Relaxed surfaces of TiSi15C16 (P3m1)

Miller indices refer to the conventional cell with roughly a = 6.2 Å, c = 10.2 Å. A slab's termination, or an adsorbate's site, needn't be the most stable one. Unless it was free, the lattice is the bulk crystal's, which may come from another functional.

A (10-10) slab (32 C, 30 Si and 2 Ti atoms), relaxed in r2SCAN with the first 32 atoms held:
64
Lattice="6.1895 0 0 0 10.1339 0 0 0 23.6408" pbc="T T F"
Si 1.551 0.002 10.035
Si 4.638 0.002 10.035
C 1.549 1.911 10.036
C 4.64 1.911 10.036
Si 1.545 5.07 10.038
Si 4.644 5.07 10.038
C 1.541 6.965 10.041
C 4.648 6.965 10.041
C 3.095 9.465 10.839
Si 0 2.534 10.931
Si 3.095 2.552 10.926
C 0 4.435 10.931
C 3.095 4.455 10.924
Si 0 7.601 10.931
Si 3.095 7.589 10.915
C 0 9.509 10.931
Si 0 0.002 12.722
C 0 1.911 12.72
C 3.095 2.005 12.717
Si 0 5.07 12.715
Si 3.095 5.069 12.717
C 0 6.965 12.71
C 3.095 6.988 12.717
Ti 3.095 10.114 12.717
Si 1.543 2.552 13.613
Si 4.646 2.552 13.613
C 1.542 4.455 13.614
C 4.648 4.455 13.614
Si 1.534 7.589 13.618
Si 4.655 7.589 13.618
C 1.468 9.465 13.656
C 4.721 9.465 13.656
Ti 0 10.075 7.117
C 0 1.782 7.445
C 0 6.942 7.441
C 3.095 1.837 7.472
C 3.095 6.895 7.479
Si 0 5.205 7.613
Si 3.095 5.171 7.62
Si 3.095 0.113 7.675
Si 1.529 2.453 8.195
Si 4.66 2.453 8.195
C 1.536 4.37 8.199
C 4.653 4.37 8.199
Si 1.555 7.564 8.206
Si 4.634 7.564 8.206
C 1.563 9.447 8.245
C 4.627 9.447 8.245
C 1.545 1.828 15.441
C 4.645 1.828 15.441
Si 1.545 5.006 15.461
Si 4.644 5.006 15.461
C 1.543 6.899 15.451
C 4.646 6.899 15.451
Si 1.533 10.063 15.487
Si 4.657 10.063 15.487
Si 0 2.634 16.037
Si 3.095 2.63 16.033
Si 3.095 7.699 16.039
Si 0 7.702 16.066
C 0 4.355 16.175
C 3.095 4.353 16.167
C 3.095 9.421 16.178
C 0 9.425 16.251

A (11-20) slab (64 C, 60 Si and 4 Ti atoms), relaxed in r2SCAN:
128
Lattice="10.1339 0 0 0 10.7205 0 0 0 27.0911" pbc="T T F"
C 9.424 6.241 7.339
C 4.357 6.277 7.42
C 1.815 7.999 7.418
C 6.885 7.997 7.423
Si 2.631 6.429 7.583
Si 7.699 6.418 7.558
Si 0.083 7.828 7.568
Si 5.156 7.857 7.588
Ti 10.083 0.19 8.693
C 1.862 5.31 8.846
Si 5.04 5.303 8.835
C 6.937 5.305 8.84
Si 10.099 5.29 8.786
Si 2.47 9.008 8.835
C 4.39 8.991 8.842
Si 7.587 8.978 8.83
C 9.469 8.957 8.816
C 4.386 3.613 9.027
C 9.465 3.567 8.997
C 1.805 10.708 8.982
C 6.952 10.695 8.988
Si 5.21 10.61 9.146
Si 2.658 3.685 9.168
Si 7.727 3.679 9.17
C 9.485 6.323 10.306
Si 2.498 0.872 10.427
Si 7.608 0.882 10.445
Si 5.053 2.675 10.44
Si 2.561 6.278 10.447
C 4.469 6.261 10.431
Si 7.616 6.282 10.433
Si 0.012 8.079 10.393
C 1.918 8.053 10.428
C 6.98 8.05 10.436
C 4.413 0.901 10.457
C 9.493 0.896 10.483
C 1.887 2.661 10.484
C 6.945 2.655 10.469
Si 10.124 2.656 10.457
Si 5.083 8.037 10.453
C 1.917 0.004 12.016
Si 5.08 0 12.02
C 6.978 0.001 12.017
C 9.474 3.449 12.032
Si 7.606 3.542 12.034
Si 2.566 3.563 12.034
C 4.467 3.553 12.027
C 7.004 5.346 11.976
C 2.007 5.352 11.98
Si 5.078 5.352 11.983
Ti 10.105 5.35 11.95
Si 2.536 8.939 11.978
C 4.443 8.941 11.981
Si 7.613 8.937 11.979
C 9.515 8.933 11.966
Si 0.016 10.717 11.984
Si 7.61 0.893 13.55
C 9.485 0.914 13.483
Si 2.555 6.252 13.537
C 4.461 6.254 13.536
Si 7.61 6.253 13.541
Si 0.01 8.022 13.513
C 1.919 8.034 13.525
Si 5.08 8.036 13.522
C 6.974 8.033 13.517
Si 2.555 0.891 13.554
C 4.461 0.894 13.555
Si 0.01 2.662 13.579
C 1.919 2.673 13.567
Si 5.08 2.676 13.569
C 6.974 2.673 13.575
C 9.485 6.274 13.608
Si 2.536 3.579 15.113
C 4.443 3.581 15.11
Si 7.613 3.577 15.112
C 9.515 3.573 15.125
Si 0.016 5.356 15.108
C 1.917 5.365 15.075
Si 5.08 5.36 15.071
C 6.978 5.361 15.074
C 9.474 8.809 15.059
Si 2.566 8.923 15.057
C 4.467 8.913 15.064
Si 7.606 8.903 15.057
C 2.007 10.712 15.111
Si 5.078 10.712 15.108
C 7.004 10.706 15.115
Ti 10.105 10.711 15.141
Si 2.561 0.918 16.644
Si 5.083 2.676 16.639
Si 7.608 6.243 16.646
C 4.413 6.261 16.634
C 9.493 6.256 16.608
C 1.887 8.021 16.607
C 6.945 8.015 16.623
Si 10.124 8.016 16.634
C 4.469 0.901 16.66
Si 7.616 0.922 16.658
Si 0.012 2.719 16.699
C 1.918 2.692 16.663
C 6.98 2.69 16.655
Si 2.498 6.232 16.664
Si 5.053 8.035 16.651
C 9.485 0.963 16.785
Si 5.21 5.25 17.945
Si 2.658 9.045 17.923
Si 7.727 9.04 17.921
C 1.805 5.348 18.109
C 6.952 5.335 18.103
C 9.465 8.928 18.094
C 4.386 8.973 18.064
C 4.39 3.631 18.25
C 1.862 10.67 18.245
Si 2.47 3.648 18.256
Si 7.587 3.618 18.261
C 9.469 3.597 18.275
Si 5.04 10.663 18.256
C 6.937 10.665 18.251
Si 10.099 10.651 18.305
Ti 10.083 5.55 18.399
Si 2.631 1.069 19.508
Si 7.699 1.058 19.533
Si 0.083 2.468 19.523
Si 5.156 2.497 19.504
C 4.357 0.916 19.672
C 1.815 2.639 19.673
C 6.885 2.637 19.668
C 9.424 0.881 19.752

A (10-10) slab (32 C, 30 Si and 2 Ti atoms), relaxed in r2SCAN with the first 32 atoms held:
64
Lattice="6.1895 0 0 0 10.1339 0 0 0 23.6816" pbc="T T F"
Si 0 0.002 10.037
C 0 1.911 10.035
C 3.095 2.005 10.032
Si 0 5.07 10.03
Si 3.095 5.069 10.032
C 0 6.965 10.025
C 3.095 6.988 10.032
Ti 3.095 10.114 10.032
Si 1.543 2.552 10.928
Si 4.646 2.552 10.928
C 1.542 4.455 10.929
C 4.648 4.455 10.929
Si 1.534 7.589 10.933
Si 4.655 7.589 10.933
C 1.468 9.465 10.971
C 4.721 9.465 10.971
Si 1.544 0.002 12.71
Si 4.646 0.002 12.71
C 1.545 1.911 12.711
C 4.644 1.911 12.711
Si 1.549 5.07 12.714
Si 4.64 5.07 12.714
C 1.553 6.965 12.716
C 4.636 6.965 12.716
C 0 9.465 13.514
Si 3.095 2.534 13.606
Si 0 2.552 13.601
C 3.095 4.435 13.606
C 0 4.455 13.599
Si 0 7.589 13.59
Si 3.095 7.601 13.606
C 3.095 9.509 13.606
C 1.546 1.81 7.481
C 4.644 1.81 7.481
C 1.536 6.856 7.466
C 4.653 6.856 7.466
Si 1.548 0.081 7.577
Si 4.641 0.081 7.577
Si 1.542 5.14 7.605
Si 4.648 5.14 7.605
C 3.095 9.368 7.997
Si 3.095 7.511 8.135
Si 0 2.457 8.193
Si 3.095 2.467 8.189
C 0 4.344 8.213
C 3.095 4.359 8.201
Si 0 7.525 8.178
C 0 9.42 8.199
C 3.095 1.846 15.448
C 0 1.95 15.428
Si 3.095 5.018 15.439
C 0 6.916 15.444
C 3.095 6.9 15.393
Si 0 5.012 15.452
Ti 0 10.046 15.526
Si 3.095 10.075 15.486
Si 1.553 2.683 16.03
Si 4.637 2.683 16.03
Si 1.565 7.688 16.034
Si 4.624 7.688 16.034
C 1.557 4.404 16.186
C 4.633 4.404 16.186
C 1.631 9.389 16.333
C 4.559 9.389 16.333

A (0001) slab (32 C, 30 Si and 2 Ti atoms), relaxed in r2SCAN with the first 32 atoms held:
64
Lattice="6.1895 0 0 -3.0947 5.3602 0 0 0 33.0589" pbc="T T F"
C 0 0 12.427
C 3.095 0.007 12.404
C 1.553 2.677 12.404
C 4.636 2.677 12.404
Si 0 1.802 13.029
Si 3.095 1.787 13.041
Si -1.534 4.459 13.029
Si 1.534 4.459 13.029
C 3.095 1.787 14.949
C 0 1.878 14.904
C -1.468 4.421 14.904
C 1.468 4.421 14.904
Ti 0 0 15.553
Si -1.544 2.682 15.575
Si 1.544 2.682 15.575
Si 0 5.356 15.575
C -1.545 2.681 17.484
C 1.545 2.681 17.484
C 0 5.358 17.484
C 0 0 17.578
Si 0 1.792 18.125
Si 3.095 1.787 18.107
Si -1.543 4.464 18.125
Si 1.543 4.464 18.125
C 0 1.793 20.028
C 3.095 1.787 20.009
C -1.542 4.464 20.028
C 1.542 4.464 20.028
Si 0 0 20.643
Si 3.095 0.002 20.643
Si 1.549 2.679 20.643
Si 4.64 2.679 20.643
C 0 0 7.593
C -1.546 2.681 7.582
C 1.546 2.681 7.582
C 0 5.359 7.582
Si 0 1.788 7.934
Si 3.095 1.787 7.924
Si -1.546 4.466 7.934
Si 1.546 4.466 7.934
C 0 1.785 9.938
C 3.095 1.787 9.925
C -1.549 4.468 9.938
C 1.549 4.468 9.938
Si 0 0 10.497
Si 3.095 0.003 10.488
Si 1.55 2.678 10.488
Si 4.639 2.678 10.488
C -1.542 2.683 22.545
C 1.542 2.683 22.545
C 0 5.354 22.545
C 0 0 22.56
Si 3.095 1.787 23.119
Si 0 1.785 23.183
Si -1.548 4.468 23.183
Si 1.548 4.468 23.183
C 3.095 1.787 24.971
C 0 1.826 25.103
C -1.513 4.447 25.103
C 1.513 4.447 25.103
Si 3.095 0.054 25.696
Si 1.594 2.653 25.696
Si 4.596 2.653 25.696
Ti 0 0 25.959

A (20-21) slab (64 C, 60 Si and 4 Ti atoms), relaxed in r2SCAN with the first 64 atoms held:
128
Lattice="6.1895 0 0 3.0947 20.9647 0 0 0 27.0653" pbc="T T F"
Si 1.551 9.114 11.237
Si 4.638 9.114 11.237
Si 3.095 19.595 11.243
Ti 6.189 19.575 11.233
Si 3.095 6.427 11.437
Si 6.189 6.435 11.454
Si 4.629 16.904 11.459
Si 7.75 16.904 11.459
C 6.189 0.476 11.729
C 4.64 10.959 11.726
C 7.739 10.959 11.726
C 3.095 0.568 11.751
C 3.095 8.26 11.842
C 6.189 8.28 11.942
C 4.563 18.707 11.975
C 7.816 18.707 11.975
Si 3.095 3.53 12.534
Si 6.189 3.531 12.532
Si 4.644 14.013 12.536
Si 7.735 14.013 12.536
Si 6.189 11.333 12.75
Si 3.095 11.352 12.75
Si 1.543 0.868 12.757
Si 4.646 0.868 12.757
C 3.095 5.385 13.025
C 6.189 5.364 13.012
C 4.648 15.844 13.022
C 7.731 15.844 13.022
C 1.542 2.707 13.244
C 4.648 2.707 13.244
C 3.095 13.191 13.235
C 6.189 13.171 13.236
Ti 3.095 8.407 13.824
Si 6.189 8.427 13.834
Si 4.638 18.911 13.828
Si 7.741 18.911 13.828
Si 1.534 5.736 14.05
Si 4.655 5.736 14.05
Si 3.095 16.225 14.028
Si 6.189 16.232 14.045
C 6.189 10.273 14.32
C 3.095 10.365 14.342
C 4.64 20.756 14.317
C 7.739 20.756 14.317
C 3.095 18.057 14.433
C 6.189 18.077 14.533
C 1.468 7.539 14.566
C 4.721 7.539 14.566
Si 1.549 2.845 15.127
Si 4.64 2.845 15.127
Si 3.095 13.328 15.125
Si 6.189 13.329 15.123
Si 3.095 0.166 15.341
Si 6.189 0.184 15.341
Si 4.646 10.665 15.348
Si 7.733 10.665 15.348
C 1.553 4.676 15.613
C 4.636 4.676 15.613
C 3.095 15.182 15.616
C 6.189 15.161 15.603
C 3.095 2.004 15.827
C 6.189 2.024 15.826
C 4.648 12.504 15.835
C 7.731 12.504 15.835
Si 3.095 4.297 7.902
Si 6.189 4.298 7.891
C 3.095 6.081 8.016
C 6.189 6.089 8.011
C 1.546 3.343 8.371
C 4.643 3.343 8.371
Ti 6.189 9.73 8.385
Si 1.551 6.792 8.769
Si 4.638 6.792 8.769
Si 3.095 9.672 8.932
C 1.546 1.962 9.063
C 4.643 1.962 9.063
C 1.557 8.715 9.212
C 4.633 8.715 9.212
C 3.095 11.403 9.241
C 6.189 11.419 9.208
Si 3.095 1.719 10.077
Si 6.189 1.686 10.082
Si 1.54 4.21 10.149
Si 4.649 4.21 10.149
Si 4.652 11.911 10.071
Si 7.727 11.911 10.071
Si 3.095 14.725 10.225
Si 6.189 14.766 10.229
C 1.541 6.033 10.492
C 4.649 6.033 10.492
C 4.652 13.786 10.562
C 7.727 13.786 10.562
C 3.095 16.414 10.591
C 6.189 16.484 10.57
C 6.189 3.442 10.765
C 3.095 3.468 10.766
Si 3.095 5.249 16.425
Si 6.189 5.232 16.442
Ti 3.095 18.151 16.381
Si 6.189 18.157 16.357
Si 1.533 7.66 16.5
Si 4.657 7.66 16.5
Si 4.654 15.53 16.61
Si 7.725 15.53 16.61
C 1.544 9.526 16.942
C 4.645 9.526 16.942
C 6.189 19.986 16.93
C 3.095 6.88 17.02
C 6.189 6.856 17.077
C 4.738 17.321 17.101
C 7.641 17.321 17.101
C 3.095 20.122 17.055
Si 3.095 10.159 17.713
Si 6.189 10.164 17.718
Si 4.644 12.607 17.782
Si 7.735 12.607 17.782
Si 4.656 19.839 17.987
Si 7.723 19.839 17.987
C 3.095 11.798 18.291
C 6.189 11.799 18.3
C 4.646 14.483 18.268
C 7.733 14.483 18.268
Si 3.095 15.172 19.009
Si 6.189 15.167 19.037
Si 4.664 17.593 18.99
Si 7.715 17.593 18.99
C 3.095 16.845 19.532
C 6.189 16.825 19.627

A (10-10) slab (32 C, 30 Si and 2 Ti atoms), relaxed in RPBE with the first 40 atoms held:
64
Lattice="6.2541 0 0 0 10.2369 0 0 0 23.7341" pbc="T T F"
Ti 0 10.182 5.866
C 0 1.8 6.194
C 3.127 1.856 6.22
C 0 7.011 6.191
C 3.127 6.967 6.228
Si 3.127 0.116 6.443
Si 3.127 5.226 6.384
Si 0 5.258 6.377
Si 1.546 2.474 6.956
Si 4.708 2.474 6.956
C 1.553 4.41 6.958
C 4.701 4.41 6.958
Si 1.571 7.638 6.967
Si 4.683 7.638 6.967
C 1.574 9.541 7.002
C 4.68 9.541 7.002
Si 1.568 0.001 8.813
Si 4.687 0.001 8.813
C 1.566 1.93 8.814
C 4.688 1.93 8.814
Si 1.561 5.121 8.817
Si 4.693 5.121 8.817
C 1.557 7.036 8.819
C 4.697 7.036 8.819
C 3.127 9.562 9.628
Si 0 2.559 9.718
Si 3.127 2.578 9.713
C 0 4.48 9.718
C 3.127 4.5 9.711
Si 0 7.678 9.718
Si 3.127 7.666 9.703
C 0 9.606 9.718
Si 0 0.001 11.528
C 0 1.93 11.526
C 3.127 2.026 11.523
Si 0 5.121 11.521
Si 3.127 5.12 11.523
C 0 7.036 11.516
C 3.127 7.057 11.523
Ti 3.127 10.221 11.523
Si 1.558 2.597 12.4
Si 4.696 2.597 12.4
C 1.557 4.51 12.407
C 4.697 4.51 12.407
Si 1.548 7.69 12.406
Si 4.706 7.69 12.406
C 1.478 9.573 12.476
C 4.776 9.573 12.476
C 1.561 1.859 14.259
C 4.693 1.859 14.259
Si 1.561 5.07 14.278
Si 4.693 5.07 14.278
C 1.558 6.982 14.266
C 4.696 6.982 14.266
Si 1.547 10.177 14.322
Si 4.707 10.177 14.322
Si 0 2.679 14.848
Si 3.127 2.675 14.844
Si 0 7.798 14.881
Si 3.127 7.794 14.85
C 0 4.416 15.002
C 3.127 4.414 14.994
C 3.127 9.532 15.02
C 0 9.536 15.101

A (10-10) slab with C added as an adsorbate (33 C, 30 Si and 2 Ti atoms, net moment 0.3 μB), relaxed in RPBE with the first 40 atoms held:
65
Lattice="6.2541 0 0 0 10.2369 0 0 0 23.7341" pbc="T T F"
C 0 9.522 6.135
C 0 4.399 6.215
C 3.127 4.398 6.223
C 3.127 9.517 6.212
Si 0 7.783 6.337
Si 0 2.662 6.367
Si 3.127 2.658 6.371
Si 3.127 7.779 6.365
Si 1.562 5.052 6.941
Si 4.693 5.052 6.941
C 1.559 6.964 6.948
C 4.695 6.964 6.948
Si 1.548 10.16 6.915
Si 4.706 10.16 6.915
C 1.561 1.842 6.959
C 4.693 1.842 6.959
Si 1.559 2.578 8.805
Si 4.695 2.578 8.805
C 1.558 4.5 8.805
C 4.696 4.5 8.805
Si 1.55 7.666 8.8
Si 4.704 7.666 8.8
C 1.485 9.562 8.763
C 4.769 9.562 8.763
Si 0 0.001 9.706
C 0 1.93 9.708
C 3.127 2.026 9.711
Si 0 5.121 9.713
Si 3.127 5.12 9.711
C 0 7.036 9.718
C 3.127 7.057 9.711
Ti 3.127 10.221 9.711
Si 0 2.559 11.516
Si 3.127 2.578 11.522
C 0 4.48 11.516
C 3.127 4.5 11.523
Si 0 7.678 11.516
Si 3.127 7.666 11.531
C 0 9.606 11.516
C 3.127 9.562 11.606
Si 1.552 0.001 12.441
Si 4.702 0.001 12.441
C 1.547 1.937 12.417
C 4.707 1.937 12.417
Si 1.557 5.139 12.379
Si 4.697 5.139 12.379
C 1.554 7.032 12.382
C 4.7 7.032 12.383
Si 1.615 7.657 14.207
Si 4.639 7.657 14.207
C 1.597 9.539 14.214
C 4.657 9.539 14.214
Si 1.598 2.543 14.261
Si 4.656 2.543 14.261
C 1.541 4.473 14.253
C 4.713 4.473 14.253
Si 3.127 0.144 14.846
Si 3.127 5.252 14.831
Si 0 5.34 14.865
C 3.127 1.908 15.005
C 3.127 6.985 15.007
C 0 1.973 15.14
C 0 7.13 15.07
Ti 0 9.505 15.548
C 0 1.084 16.136

A (10-10) slab with C added as an adsorbate (33 C, 30 Si and 2 Ti atoms, net moment 2 μB), relaxed in RPBE with the first 40 atoms held:
65
Lattice="6.2541 0 0 0 10.2369 0 0 0 23.7341" pbc="T T F"
C 0 9.522 6.135
C 0 4.399 6.215
C 3.127 4.398 6.223
C 3.127 9.517 6.212
Si 0 7.783 6.337
Si 0 2.662 6.367
Si 3.127 2.658 6.371
Si 3.127 7.779 6.365
Si 1.562 5.052 6.941
Si 4.693 5.052 6.941
C 1.559 6.964 6.948
C 4.695 6.964 6.948
Si 1.548 10.16 6.915
Si 4.706 10.16 6.915
C 1.561 1.842 6.959
C 4.693 1.842 6.959
Si 1.559 2.578 8.805
Si 4.695 2.578 8.805
C 1.558 4.5 8.805
C 4.696 4.5 8.805
Si 1.55 7.666 8.8
Si 4.704 7.666 8.8
C 1.485 9.562 8.763
C 4.769 9.562 8.763
Si 0 0.001 9.706
C 0 1.93 9.708
C 3.127 2.026 9.711
Si 0 5.121 9.713
Si 3.127 5.12 9.711
C 0 7.036 9.718
C 3.127 7.057 9.711
Ti 3.127 10.221 9.711
Si 0 2.559 11.516
Si 3.127 2.578 11.522
C 0 4.48 11.516
C 3.127 4.5 11.523
Si 0 7.678 11.516
Si 3.127 7.666 11.531
C 0 9.606 11.516
C 3.127 9.562 11.606
Si 1.552 0.002 12.421
C 1.559 1.911 12.379
C 4.696 1.912 12.384
Si 1.554 5.133 12.401
Si 4.698 5.133 12.4
C 4.714 7.048 12.415
C 1.536 7.053 12.435
Si 4.707 10.233 12.428
Si 1.632 2.517 14.186
Si 4.622 2.529 14.189
C 1.614 4.405 14.163
C 4.628 4.426 14.174
Si 1.612 7.717 14.281
Si 4.67 7.669 14.261
C 1.562 9.606 14.253
C 4.724 9.578 14.265
Si 3.145 0.107 14.796
Si 3.111 5.259 14.816
C 3.132 1.845 15.007
C 3.136 7.006 15.007
Si 6.246 4.331 15.128
C 6.253 2.356 15.165
C 0.017 7.075 15.151
Ti 0.015 0.272 15.328
C 0.224 6.009 15.912

A (10-10) slab with C added as an adsorbate (33 C, 30 Si and 2 Ti atoms, net moment 2 μB), relaxed in RPBE with the first 40 atoms held:
65
Lattice="6.2541 0 0 0 10.2369 0 0 0 23.7341" pbc="T T F"
Ti 0 10.182 5.866
C 0 1.8 6.194
C 3.127 1.856 6.22
C 0 7.011 6.191
C 3.127 6.967 6.228
Si 3.127 0.116 6.443
Si 3.127 5.226 6.384
Si 0 5.258 6.377
Si 1.546 2.474 6.956
Si 4.708 2.474 6.956
C 1.553 4.41 6.958
C 4.701 4.41 6.958
Si 1.571 7.638 6.967
Si 4.683 7.638 6.967
C 1.574 9.541 7.002
C 4.68 9.541 7.002
Si 1.568 0.001 8.813
Si 4.687 0.001 8.813
C 1.566 1.93 8.814
C 4.688 1.93 8.814
Si 1.561 5.121 8.817
Si 4.693 5.121 8.817
C 1.557 7.036 8.819
C 4.697 7.036 8.819
C 3.127 9.562 9.628
Si 0 2.559 9.718
Si 3.127 2.578 9.713
C 0 4.48 9.718
C 3.127 4.5 9.711
Si 0 7.678 9.718
Si 3.127 7.666 9.703
C 0 9.606 9.718
Si 0 0.001 11.528
C 0 1.93 11.526
C 3.127 2.026 11.523
Si 0 5.121 11.521
Si 3.127 5.12 11.523
C 0 7.036 11.516
C 3.127 7.057 11.523
Ti 3.127 10.221 11.523
Si 1.55 2.581 12.41
Si 4.708 2.579 12.414
C 1.556 4.481 12.372
C 4.698 4.484 12.377
Si 1.539 7.686 12.431
Si 4.712 7.686 12.429
C 1.457 9.591 12.534
C 4.794 9.586 12.513
Si 1.64 5.063 14.176
Si 4.616 5.076 14.179
C 1.607 6.942 14.192
C 4.638 6.966 14.207
Si 1.586 0.042 14.335
Si 4.691 0.001 14.319
C 4.747 1.939 14.282
C 1.528 1.963 14.276
Si 3.14 2.688 14.823
Si 3.11 7.811 14.852
C 3.132 4.418 15.013
C 0.001 4.743 15.041
C 3.133 9.567 15.021
Si 0.006 2.79 15.202
Si 6.25 6.868 15.176
C 0.015 9.624 15.242
C 0.231 8.543 15.971

A (10-10) slab with C added as an adsorbate (33 C, 30 Si and 2 Ti atoms), relaxed in RPBE with the first 40 atoms held:
65
Lattice="6.2541 0 0 0 10.2369 0 0 0 23.7341" pbc="T T F"
C 0 9.522 6.135
C 0 4.399 6.215
C 3.127 4.398 6.223
C 3.127 9.517 6.212
Si 0 7.783 6.337
Si 0 2.662 6.367
Si 3.127 2.658 6.371
Si 3.127 7.779 6.365
Si 1.562 5.052 6.941
Si 4.693 5.052 6.941
C 1.559 6.964 6.948
C 4.695 6.964 6.948
Si 1.548 10.16 6.915
Si 4.706 10.16 6.915
C 1.561 1.842 6.959
C 4.693 1.842 6.959
Si 1.559 2.578 8.805
Si 4.695 2.578 8.805
C 1.558 4.5 8.805
C 4.696 4.5 8.805
Si 1.55 7.666 8.8
Si 4.704 7.666 8.8
C 1.485 9.562 8.763
C 4.769 9.562 8.763
Si 0 0.001 9.706
C 0 1.93 9.708
C 3.127 2.026 9.711
Si 0 5.121 9.713
Si 3.127 5.12 9.711
C 0 7.036 9.718
C 3.127 7.057 9.711
Ti 3.127 10.221 9.711
Si 0 2.559 11.516
Si 3.127 2.578 11.522
C 0 4.48 11.516
C 3.127 4.5 11.523
Si 0 7.678 11.516
Si 3.127 7.666 11.531
C 0 9.606 11.516
C 3.127 9.562 11.606
C 1.572 1.937 12.415
C 4.67 1.925 12.418
Si 1.557 5.15 12.365
Si 4.688 5.139 12.384
C 1.553 7.031 12.373
C 4.701 7.04 12.395
Si 1.56 10.231 12.436
Si 4.707 10.227 12.456
Si 1.485 2.595 14.226
C 1.552 4.498 14.221
Si 1.528 7.63 14.216
Si 4.745 7.674 14.238
C 1.599 9.498 14.167
C 4.822 9.574 14.247
Si 4.664 2.48 14.263
C 4.644 4.427 14.26
Si 6.224 5.247 14.832
Si 3.113 5.318 14.832
C 6.229 1.965 15.031
C 6.253 6.982 15.034
C 3.135 7.077 15.001
C 3.016 1.938 15.123
Si 3.203 9.785 15.059
Ti 0.238 0.154 15.472
C 2.446 0.974 15.937
